Relaxed surfaces of GaIn5Zn6As6Te6 (P1)

Miller indices refer to the conventional cell with roughly a = 11.3 Å, b = 6.0 Å, c = 11.3 Å, alpha = 105.5°, beta = 106.6°, gamma = 105.5°. A slab's termination, or an adsorbate's site, needn't be the most stable one. Unless it was free, the lattice is the bulk crystal's, which may come from another functional.

A (-211) slab (18 As, 3 Ga, 15 In, 18 Te and 18 Zn atoms), relaxed in r2SCAN+rVV10 with the first 24 atoms held:
72
Lattice="12.0763 0 0 6.0316 12.8399 0 0 0 25.3634" pbc="T T F"
Zn 15.159 10.466 11.448
As 1.536 0.078 11.458
Zn 3.049 1.965 11.477
Zn 9.008 6.222 11.487
As 13.622 8.603 11.481
As 7.464 4.355 11.591
Te 7.486 8.448 11.571
Te 13.596 4.152 11.671
Te 13.622 12.672 11.7
In 9.029 2.288 11.818
In 3.084 6.532 11.788
In 9.058 10.824 11.771
In 12.08 0.118 13.552
Ga 6.055 4.406 13.575
In 12.11 8.704 13.586
Te 4.625 2.113 13.652
Te 10.587 6.294 13.661
Te 16.605 10.539 13.703
As 10.561 2.191 13.906
Zn 12.093 4.069 13.905
As 4.645 6.368 13.866
Zn 6.074 8.329 13.863
As 10.58 10.78 13.871
Zn 12.085 12.678 13.916
As 13.464 4.307 6.983
As 13.475 12.818 6.998
Te 7.42 12.77 7.139
Te 7.421 4.18 7.206
Te 13.456 8.471 7.167
As 7.241 8.582 7.159
Zn 8.582 1.924 7.775
Zn 14.633 6.236 7.77
Zn 8.495 10.506 7.82
In 2.728 2.292 7.874
In 8.682 6.581 7.941
In 14.834 10.811 7.895
In 6.081 0.111 9.225
In 12.083 4.385 9.198
Ga 6.027 8.671 9.254
Te 10.589 1.963 9.446
Te 4.612 6.37 9.394
Te 10.594 10.538 9.391
Zn 6.142 4.121 9.546
Zn 12.194 8.339 9.515
Zn 6.167 12.607 9.485
As 4.609 2.223 9.621
As 10.605 6.479 9.643
As 16.755 10.666 9.613
As 13.682 4.336 15.749
As 7.633 8.657 15.715
As 7.564 0.082 15.816
Te 7.543 4.151 15.8
Zn 3.221 6.163 15.844
Zn 9.138 1.955 15.872
Te 13.666 8.359 15.945
Zn 9.189 10.533 15.853
Te 7.566 12.693 15.943
In 3.09 2.227 16.123
In 9.078 6.542 16.12
In 15.085 10.813 16.181
Ga 5.765 0.143 17.392
In 11.783 4.458 17.487
In 5.746 8.696 17.471
Zn 5.603 4.011 17.552
Zn 11.606 8.4 17.572
Zn 17.606 12.658 17.605
Te 10.584 10.747 18.122
Te 10.431 2.088 18.198
Te 4.471 6.277 18.196
As 4.533 1.999 18.295
As 10.418 6.473 18.362
As 16.473 10.703 18.393

A (-211) slab (18 As, 3 Ga, 15 In, 18 Te and 18 Zn atoms), relaxed in r2SCAN+rVV10 with the first 24 atoms held:
72
Lattice="12.0763 0 0 6.0316 12.8399 0 0 0 25.4404" pbc="T T F"
In 12.067 4.398 11.448
In 6.065 0.144 11.482
Te 4.612 6.393 11.548
Ga 6.041 8.686 11.471
Te 10.56 1.979 11.6
Te 10.573 10.574 11.557
As 4.535 2.22 11.767
Zn 6.04 4.118 11.812
As 10.547 6.471 11.802
Zn 12.08 8.349 11.801
As 16.707 10.648 11.762
Zn 6.061 12.608 11.759
As 1.536 0.078 13.632
Zn 15.159 10.466 13.622
Zn 3.049 1.965 13.651
Zn 9.008 6.222 13.661
Te 7.486 8.448 13.745
As 13.622 8.603 13.655
Te 13.596 4.152 13.845
As 7.464 4.355 13.765
In 9.058 10.824 13.946
Te 13.622 12.672 13.875
In 9.029 2.288 13.993
In 3.084 6.532 13.962
As 10.464 2.118 7.138
As 4.327 6.606 7.069
As 10.279 10.823 7.106
Te 4.486 1.97 7.169
Te 10.437 6.193 7.218
Te 16.615 10.674 7.208
In 5.548 4.493 7.744
In 11.518 8.715 7.737
Ga 11.576 0.174 7.835
Zn 11.791 3.93 7.942
Zn 11.75 12.505 7.941
Zn 5.714 8.323 7.967
Zn 9.18 1.893 9.203
Zn 3.141 6.268 9.182
Zn 9.088 10.495 9.219
As 7.594 0.042 9.378
As 13.65 4.381 9.37
As 7.502 8.644 9.52
Te 7.529 12.708 9.521
In 3.054 2.26 9.62
Te 7.604 4.08 9.619
Te 13.615 8.399 9.579
In 9.034 6.536 9.685
In 15.156 10.798 9.662
In 12.121 0.112 15.771
Te 4.658 2.077 15.798
Ga 6.065 4.385 15.761
Te 10.607 6.271 15.828
In 12.132 8.679 15.792
Te 16.661 10.516 15.844
As 4.671 6.368 16.024
As 10.617 10.783 16.044
As 10.616 2.216 16.068
Zn 12.186 4.098 16.241
Zn 6.15 8.328 16.184
Zn 12.172 12.675 16.244
Zn 8.742 1.829 17.49
Zn 14.871 6.076 17.474
Zn 8.763 10.396 17.487
In 2.57 2.346 17.661
In 8.517 6.607 17.657
In 14.592 10.882 17.702
Te 7.36 4.102 18.082
Te 13.576 8.343 18.233
Te 7.516 12.681 18.225
As 13.394 4.428 18.34
As 7.303 8.713 18.31
As 7.32 0.139 18.365

A (3-23) slab (30 As, 5 Ga, 25 In, 30 Te and 30 Zn atoms), relaxed in r2SCAN+rVV10 with the first 24 atoms held:
120
Lattice="17.1159 0 0 0.013 18.1543 0 0 0 23.2297" pbc="T T F"
In 2.021 2.996 11.439
As 12.755 4.47 11.483
Ga 2.016 9.027 11.457
As 12.797 10.513 11.502
In 2.001 15.056 11.46
Te 8.61 16.537 11.517
Zn 6.516 2.729 11.603
In 15.012 3.211 11.631
As 0.043 4.665 11.628
In 15.074 9.266 11.601
Te 8.607 10.423 11.623
As 0.182 10.619 11.621
Zn 6.482 14.895 11.615
As 12.755 16.664 11.627
Te 8.629 4.376 11.674
Te 4.452 4.467 11.716
Zn 6.44 8.834 11.686
Te 4.293 10.467 11.694
In 15.008 15.364 11.667
Te 4.404 16.577 11.702
As 0.068 16.772 11.677
Zn 10.907 2.926 11.764
Zn 10.907 9.021 11.79
Zn 10.889 15.115 11.774
As 8.427 4.632 7.01
As 8.482 10.657 6.998
As 12.808 4.835 7.089
Te 4.332 10.521 7.108
As 12.989 10.786 7.147
Te 4.356 16.599 7.101
Te 4.375 4.51 7.181
Te 0.173 4.698 7.195
Te 17.118 10.617 7.223
Te 0.161 16.768 7.184
As 8.426 16.866 7.193
As 12.837 16.988 7.166
In 10.648 3.552 7.724
In 10.732 9.615 7.726
In 14.86 3.482 7.757
Ga 14.854 9.498 7.842
In 14.859 15.567 7.782
In 10.665 15.743 7.801
Zn 2.232 3.258 7.904
Zn 6.641 3.302 7.903
Zn 2.184 9.315 7.938
Zn 6.63 9.382 7.887
Zn 2.235 15.345 7.885
Zn 6.603 15.477 7.933
In 8.427 12.031 9.219
In 8.385 5.965 9.253
Ga 8.406 18.105 9.272
In 4.368 0.13 9.374
As 2.091 1.405 9.375
Zn 12.821 5.733 9.387
In 4.317 6.225 9.431
Te 14.997 7.412 9.412
Zn 12.894 11.766 9.411
In 4.328 12.207 9.379
As 2.068 13.5 9.365
Te 15.013 1.307 9.491
As 6.56 1.524 9.501
As 2.06 7.547 9.522
As 6.459 13.688 9.508
Zn 12.812 17.851 9.483
Te 10.689 1.39 9.551
Zn 0.201 5.98 9.569
Te 10.8 7.479 9.573
As 6.462 7.674 9.556
Zn 0.221 11.941 9.562
Te 15.044 13.421 9.551
Te 10.855 13.535 9.553
Zn 0.228 18.019 9.576
As 6.346 1.367 13.621
Te 2.178 7.452 13.646
As 6.331 13.483 13.597
Ga 12.764 18.085 13.637
As 10.862 1.47 13.699
In 12.754 5.938 13.663
As 6.322 7.504 13.726
As 10.765 7.606 13.742
In 12.778 12.01 13.659
As 10.76 13.656 13.71
In 8.631 0.137 13.807
Te 2.183 1.374 13.788
Te 15.025 1.387 13.809
Te 15.132 7.498 13.819
Zn 0.142 11.695 13.849
In 8.591 12.245 13.833
Te 2.227 13.456 13.818
Te 15.185 13.52 13.833
Zn 0.078 5.709 13.851
In 8.584 6.224 13.883
Zn 0.065 17.824 13.907
Zn 4.418 5.987 14.011
Zn 4.466 11.952 13.99
Zn 4.446 18.045 14.023
Zn 10.84 3.191 15.329
In 6.22 3.302 15.301
Ga 6.253 9.337 15.252
In 6.217 15.384 15.313
Zn 10.807 15.388 15.313
Zn 15.209 3.455 15.44
Zn 10.777 9.311 15.377
Zn 15.239 15.603 15.437
In 2.139 3.637 15.525
Zn 15.237 9.543 15.481
In 2.198 9.626 15.492
In 2.138 15.729 15.551
Te 12.91 16.762 15.929
Te 8.683 4.466 16.13
Te 12.901 4.535 16.114
As 17.052 4.789 16.091
Te 8.523 10.488 16.086
Te 12.89 10.613 16.12
As 4.498 10.697 16.099
As 0.015 10.821 16.114
Te 8.652 16.624 16.122
As 4.352 4.818 16.169
As 4.362 16.898 16.191
As 17.071 16.906 16.151

A (11-2) slab (18 As, 3 Ga, 15 In, 18 Te and 18 Zn atoms), relaxed in r2SCAN+rVV10 with the first 24 atoms held:
72
Lattice="12.0763 0 0 -6.0043 12.8335 0 0 0 25.4189" pbc="T T F"
In 2.984 2.345 11.45
As 10.566 0.12 11.517
As 4.516 4.433 11.547
In -2.947 6.593 11.486
In 3.04 10.854 11.473
Te -1.42 4.179 11.625
As -1.387 8.67 11.649
Te 4.555 8.466 11.723
Zn 9.08 2.004 11.772
Zn 2.977 6.292 11.795
Zn -2.935 10.53 11.832
Te -1.489 12.786 11.759
In 6.035 4.078 13.619
Ga 0.023 8.38 13.612
In 6.092 12.668 13.593
As 7.568 1.985 13.66
As 1.433 6.395 13.663
As -4.472 10.563 13.695
Te 1.468 10.654 13.85
Te 1.545 2.227 13.906
Zn 0.008 4.442 13.9
Te 7.564 6.475 13.866
Zn 6.062 8.709 13.949
Zn 6.061 0.112 13.969
As 4.699 8.701 7.026
As 4.648 0.199 7.051
Te 4.677 4.129 7.206
As -1.177 4.433 7.207
Te -1.343 8.412 7.243
Te 4.694 12.661 7.184
In 3.496 6.558 7.723
In -2.511 10.859 7.72
In 9.631 2.29 7.79
Zn 3.28 1.983 7.919
Zn 3.346 10.486 7.898
Zn -2.625 6.205 7.965
Ga 0.03 4.121 9.304
In 6.068 8.41 9.252
In 0.008 12.677 9.276
As 1.396 2.103 9.389
As 7.559 6.281 9.412
As 1.495 10.538 9.393
Zn 11.968 0.172 9.532
Te 7.502 2.242 9.601
Zn 5.933 4.458 9.566
Te 1.426 6.406 9.601
Zn -0.069 8.675 9.602
Te -4.526 10.805 9.654
In 9.045 2.285 15.791
As -1.546 4.42 15.779
In 2.959 6.635 15.782
As 4.493 8.736 15.821
In -2.964 10.855 15.808
As 4.55 0.148 15.881
Te -1.448 8.439 15.852
Te 4.495 4.227 16.002
Te 4.567 12.727 15.992
Zn 8.996 6.264 16.232
Zn 2.918 10.577 16.241
Zn 2.984 1.993 16.316
Ga 0.345 12.599 17.418
In 0.339 4.033 17.499
In 6.39 8.266 17.507
Zn 0.543 0.189 17.623
Zn 6.571 4.449 17.6
Zn 0.504 8.826 17.564
Te 7.541 2.051 18.189
As 7.813 6.323 18.348
Te 1.585 6.511 18.26
Te -4.373 10.699 18.261
As 1.616 10.793 18.281
As 1.731 2.086 18.389

A (20-1) slab (12 As, 2 Ga, 10 In, 12 Te and 12 Zn atoms), relaxed in r2SCAN+rVV10 with the first 20 atoms held:
48
Lattice="6.0511 0 0 2.9897 20.2737 0 0 0 24.4386" pbc="T T F"
Te 4.662 4.755 10.415
Te 7.724 11.489 10.435
Te 4.556 18.359 10.437
Ga 5.838 0.019 11.08
In 2.789 6.8 11.092
In 5.809 13.508 11.07
Te 1.46 2.002 11.839
Te 4.604 8.868 11.849
Te 7.563 15.613 11.862
Zn 6.074 4.144 12.603
Zn 6.074 17.732 12.577
Zn 3.059 10.896 12.676
As 7.465 19.674 12.999
As 1.342 6.102 13.129
As 4.396 12.852 13.144
Zn 3.259 1.365 13.748
Zn 6.284 8.139 13.836
Zn 3.261 14.896 13.787
As 4.565 3.328 14.3
As 4.587 16.863 14.286
As 1.723 3.393 7.346
As 4.704 10.208 7.3
As 7.671 17.005 7.343
Zn 3.13 8.626 7.896
Zn 6.106 15.412 7.906
Zn 6.192 1.837 7.974
Zn 6.628 5.048 8.626
Zn 3.576 11.843 8.61
Zn 6.556 18.625 8.687
As 1.464 7.32 8.869
As 4.452 14.108 8.885
As 4.576 0.549 9.049
In 5.99 9.404 9.441
In 2.974 2.601 9.52
In 2.913 16.184 9.477
As 1.532 10.104 14.356
In 3.074 5.412 15.025
In 3.084 18.949 14.953
In 6.094 12.18 15.064
Ga 3.354 9.727 15.85
Te 1.896 0.629 15.93
Te 4.725 7.532 15.936
In 6.455 2.957 15.988
Te 7.892 14.163 15.986
In 6.449 16.516 16.002
Te 4.519 11.472 17.259
Te 7.773 18.438 17.341
Te 1.615 4.928 17.363
